Relaxed structures: P21/c SrNb2O6(010) on P21/m ZrSe3(001)

1 cell of SrNb2O6(010) on 4 of ZrSe3(001), with [100] along [010]; the film is strained by −1.4% and −2.3% in the plane and +1.9% along its normal. The learned potential PET-MAD placed the film on the substrate, for up to three pairs of terminations. DFT then relaxed up to 6 Å on each side of the interface, with the rest of the substrate held and the rest of the film rigid, and the same atoms of each slab alone.

The interface (28 Nb, 84 O, 72 Se, 14 Sr and 24 Zr atoms), relaxed in r2SCAN+rVV10:
222
Lattice="7.522 0 0 0 10.8353 0 0 0 60.48" pbc="T T F"
Se 0.933 2.155 6.819
Se 4.694 2.155 6.819
Se 0.942 5.233 6.794
Se 4.703 5.233 6.794
Se 0.933 7.573 6.819
Se 4.694 7.573 6.819
Se 0.942 10.65 6.794
Se 4.703 10.65 6.794
Zr 2.818 0.978 8.44
Zr 6.579 0.978 8.44
Zr 2.818 6.396 8.44
Zr 6.579 6.396 8.44
Se 2.821 3.69 9.427
Se 6.582 3.69 9.427
Se 2.821 9.107 9.427
Se 6.582 9.107 9.427
Se 0.939 0.977 10.422
Se 4.7 0.977 10.422
Se 0.939 6.395 10.422
Se 4.7 6.395 10.422
Zr 0.94 3.688 11.408
Zr 4.701 3.688 11.408
Zr 0.94 9.106 11.408
Zr 4.701 9.106 11.408
Se 2.821 2.49 13.012
Se 6.582 2.49 13.012
Se 2.821 7.908 13.012
Se 6.582 7.908 13.012
Se 2.821 4.844 13.07
Se 6.582 4.844 13.07
Se 2.821 10.261 13.07
Se 6.582 10.261 13.07
Se 0.94 1.056 16.249
Se 4.701 1.056 16.249
Se 0.94 6.474 16.249
Se 4.701 6.474 16.249
Se 0.94 3.41 16.306
Se 4.701 3.41 16.306
Se 0.94 8.828 16.306
Se 4.701 8.828 16.306
Zr 2.821 2.211 17.911
Zr 6.582 2.211 17.911
Zr 2.821 7.629 17.911
Zr 6.582 7.629 17.911
Se 2.821 4.924 18.883
Se 6.582 4.924 18.883
Se 2.821 10.342 18.883
Se 6.582 10.342 18.883
Se 0.94 2.209 19.9
Se 4.701 2.209 19.9
Se 0.94 7.627 19.9
Se 4.701 7.627 19.9
Zr 0.94 4.922 20.872
Zr 4.701 4.922 20.872
Zr 0.94 10.34 20.872
Zr 4.701 10.34 20.872
Se 2.821 0.66 22.534
Se 6.582 0.66 22.534
Se 2.821 3.724 22.476
Se 6.582 3.724 22.476
Se 2.821 6.078 22.534
Se 6.582 6.078 22.534
Se 2.821 9.141 22.476
Se 6.582 9.141 22.476
Se 0.94 2.29 25.713
Se 4.701 2.29 25.713
Se 0.94 7.708 25.713
Se 4.701 7.708 25.713
Se 0.94 4.644 25.771
Se 4.701 4.644 25.771
Se 0.94 10.062 25.771
Se 4.701 10.062 25.771
Zr 2.821 3.445 27.375
Zr 6.582 3.445 27.375
Zr 2.821 8.863 27.375
Zr 6.582 8.863 27.375
Se 2.822 0.744 28.311
Se 6.583 0.748 28.312
Se 2.821 6.153 28.369
Se 6.583 6.156 28.375
Se 0.942 3.456 29.364
Se 4.7 3.456 29.364
Se 0.942 8.845 29.358
Se 4.701 8.845 29.358
Zr 0.943 0.75 30.305
Zr 4.703 0.75 30.305
Zr 0.948 6.143 30.351
Zr 4.695 6.143 30.351
Se 6.584 10.348 31.793
Se 2.824 10.373 31.835
Se 6.585 1.839 32.02
Se 2.824 1.87 31.974
Se 6.583 4.91 31.961
Se 2.821 4.952 32.016
Se 2.822 7.323 32.023
Se 6.582 7.286 32.05
O 1.091 0.297 34.328
O 4.572 0.298 34.328
O 6.594 9.198 34.604
O 1.104 3.377 34.818
O 4.562 3.377 34.819
O 2.833 9.072 35.072
Nb 0.896 9.402 35.303
Nb 4.77 9.404 35.301
Sr 6.594 5.748 35.369
Nb 0.976 1.748 35.574
Nb 4.69 1.749 35.575
O 6.593 1.529 35.727
Sr 2.833 4.947 35.765
O 0.657 7.614 36.112
O 5.008 7.613 36.111
O 2.833 1.488 36.205
O 0.763 10.353 36.827
O 4.904 10.354 36.826
O 0.656 5.137 37.061
O 5.01 5.135 37.063
O 2.833 6.847 37.432
O 0.695 2.271 37.603
O 4.97 2.273 37.606
O 2.832 3.919 38.132
Nb 1.007 7.083 38.075
Nb 4.666 7.085 38.073
Sr 2.833 10.652 38.175
O 6.594 7.141 38.367
Sr 6.593 0.488 38.469
Nb 0.905 3.901 38.494
Nb 4.752 3.902 38.497
O 1.356 8.626 39.084
O 4.304 8.63 39.074
O 6.594 4.036 39.154
O 1.207 5.801 39.5
O 4.458 5.803 39.499
O 1.234 0.376 39.918
O 4.434 0.381 39.924
O 6.582 9.508 40.305
O 1.342 3.225 40.377
O 4.335 3.232 40.392
Sr 6.593 5.887 40.941
O 6.607 1.673 40.983
Nb 0.854 9.329 40.974
Nb 4.71 9.327 40.987
Nb 1.056 1.634 41.328
Nb 4.722 1.644 41.317
O 2.821 9.298 41.316
Sr 2.835 5.073 41.36
O 0.565 7.738 41.921
O 5.095 7.734 41.908
O 2.846 1.457 42
O 0.673 10.592 42.383
O 4.995 10.585 42.382
O 0.676 5.175 42.766
O 4.992 5.167 42.766
O 2.846 6.88 43.144
O 0.557 2.325 43.22
O 5.098 2.317 43.237
O 2.821 3.871 43.829
Nb 1.054 7.051 43.819
Nb 4.716 7.061 43.83
Sr 2.835 10.495 43.789
Sr 6.593 0.471 44.205
Nb 0.854 3.91 44.174
Nb 4.712 3.908 44.161
O 6.606 7.086 44.16
O 6.582 4.094 44.843
O 1.345 8.64 44.773
O 4.33 8.648 44.758
O 1.236 5.792 45.227
O 4.431 5.798 45.223
O 1.234 0.376 45.609
O 4.434 0.381 45.615
O 6.582 9.508 45.996
O 1.342 3.225 46.068
O 4.335 3.232 46.083
Sr 6.593 5.887 46.632
O 6.607 1.673 46.674
Nb 0.854 9.329 46.665
Nb 4.71 9.327 46.678
Nb 1.056 1.634 47.019
Nb 4.722 1.644 47.008
O 2.821 9.298 47.008
Sr 2.835 5.073 47.051
O 0.565 7.738 47.612
O 5.095 7.734 47.6
O 2.846 1.457 47.691
O 0.673 10.592 48.074
O 4.995 10.585 48.073
O 0.711 5.143 48.485
O 4.965 5.138 48.482
O 2.838 6.924 48.825
O 0.552 2.323 48.92
O 5.123 2.319 48.929
Nb 1.023 7.079 49.497
Nb 4.686 7.086 49.498
Sr 2.833 10.489 49.556
O 2.836 3.84 49.706
Sr 6.594 0.267 49.839
O 6.598 7.043 49.823
Nb 0.891 3.874 49.91
Nb 4.778 3.877 49.909
O 1.197 8.7 50.401
O 4.474 8.705 50.398
O 6.597 4.146 50.547
O 1.244 5.855 50.922
O 4.427 5.856 50.916
O 1.139 0.624 51.207
O 4.526 0.627 51.207
O 6.596 9.46 51.83
O 1.206 3.361 51.906
O 4.47 3.364 51.911
Sr 6.597 6.076 52.177
O 2.835 9.42 52.269
Sr 2.838 5.117 52.513
Nb 0.934 9.218 52.466
Nb 4.736 9.219 52.466
Nb 1.007 1.566 52.743
Nb 4.659 1.568 52.743
O 6.598 1.907 53.022
O 0.804 7.584 53.202
O 4.867 7.583 53.2
O 2.835 1.845 53.466
O 0.829 10.666 53.702
O 4.847 10.666 53.701

The strained slab of P21/c SrNb2O6(010) alone (28 Nb, 84 O and 14 Sr atoms), relaxed in r2SCAN+rVV10:
126
Lattice="7.522 0 0 0 10.8353 0 0 0 33.6" pbc="T T F"
O 1.095 0.297 7.09
O 4.577 0.298 7.089
O 6.595 9.132 7.317
O 1.097 3.376 7.615
O 4.576 3.377 7.616
O 2.834 9.038 7.765
Nb 0.899 9.403 8.032
Nb 4.767 9.404 8.031
Sr 6.596 5.794 8.249
Nb 0.976 1.735 8.345
Nb 4.696 1.736 8.346
O 6.596 1.519 8.528
Sr 2.836 4.89 8.62
O 0.674 7.625 8.909
O 4.994 7.624 8.908
O 2.836 1.502 8.983
O 0.779 10.348 9.569
O 4.887 10.349 9.568
O 0.666 5.131 9.87
O 5.005 5.13 9.873
O 2.835 6.835 10.233
O 0.702 2.265 10.4
O 4.968 2.268 10.402
Nb 1.012 7.09 10.876
Nb 4.66 7.091 10.874
O 2.835 3.914 10.955
Sr 2.833 10.672 10.959
O 6.596 7.129 11.135
Sr 6.593 0.455 11.237
Nb 0.902 3.888 11.3
Nb 4.758 3.889 11.304
O 1.353 8.639 11.877
O 4.309 8.643 11.866
O 6.596 4.035 11.964
O 1.205 5.809 12.302
O 4.463 5.811 12.302
O 1.233 0.373 12.718
O 4.434 0.379 12.724
O 6.582 9.505 13.105
O 1.342 3.223 13.177
O 4.335 3.229 13.192
Sr 6.593 5.885 13.742
O 6.607 1.671 13.783
Nb 0.854 9.327 13.774
Nb 4.71 9.325 13.787
Nb 1.056 1.631 14.129
Nb 4.722 1.641 14.117
O 2.821 9.296 14.117
Sr 2.835 5.071 14.16
O 0.565 7.735 14.721
O 5.094 7.732 14.709
O 2.845 1.455 14.8
O 0.673 10.589 15.183
O 4.995 10.583 15.182
O 0.675 5.173 15.567
O 4.992 5.165 15.566
O 2.846 6.878 15.944
O 0.557 2.323 16.02
O 5.098 2.315 16.037
O 2.821 3.869 16.63
Nb 1.053 7.049 16.619
Nb 4.716 7.058 16.63
Sr 2.835 10.493 16.59
Sr 6.593 0.469 17.005
Nb 0.854 3.908 16.974
Nb 4.712 3.906 16.961
O 6.606 7.084 16.961
O 6.582 4.092 17.643
O 1.345 8.638 17.574
O 4.33 8.646 17.558
O 1.236 5.789 18.027
O 4.431 5.796 18.023
O 1.233 0.373 18.409
O 4.434 0.379 18.415
O 6.582 9.505 18.796
O 1.342 3.223 18.868
O 4.335 3.229 18.883
Sr 6.593 5.885 19.433
O 6.607 1.671 19.474
Nb 0.854 9.327 19.465
Nb 4.71 9.325 19.478
Nb 1.056 1.631 19.82
Nb 4.722 1.641 19.808
O 2.821 9.296 19.808
Sr 2.835 5.071 19.851
O 0.565 7.735 20.412
O 5.094 7.732 20.4
O 2.845 1.455 20.491
O 0.673 10.589 20.874
O 4.995 10.583 20.873
O 0.711 5.141 21.285
O 4.965 5.135 21.282
O 2.838 6.922 21.626
O 0.552 2.321 21.721
O 5.123 2.317 21.729
Nb 1.023 7.077 22.297
Nb 4.686 7.084 22.298
Sr 2.833 10.487 22.356
O 2.836 3.838 22.506
Sr 6.594 0.265 22.639
O 6.598 7.04 22.623
Nb 0.891 3.872 22.711
Nb 4.778 3.875 22.71
O 1.197 8.698 23.201
O 4.474 8.702 23.198
O 6.596 4.143 23.347
O 1.244 5.852 23.722
O 4.427 5.854 23.716
O 1.139 0.622 24.008
O 4.525 0.625 24.007
O 6.596 9.458 24.63
O 1.206 3.358 24.706
O 4.47 3.362 24.712
Sr 6.597 6.074 24.977
O 2.835 9.418 25.069
Sr 2.838 5.114 25.313
Nb 0.934 9.216 25.266
Nb 4.735 9.216 25.267
Nb 1.007 1.563 25.544
Nb 4.658 1.566 25.543
O 6.598 1.904 25.823
O 0.804 7.581 26.002
O 4.867 7.58 26
O 2.835 1.843 26.266
O 0.829 10.664 26.503
O 4.847 10.664 26.501
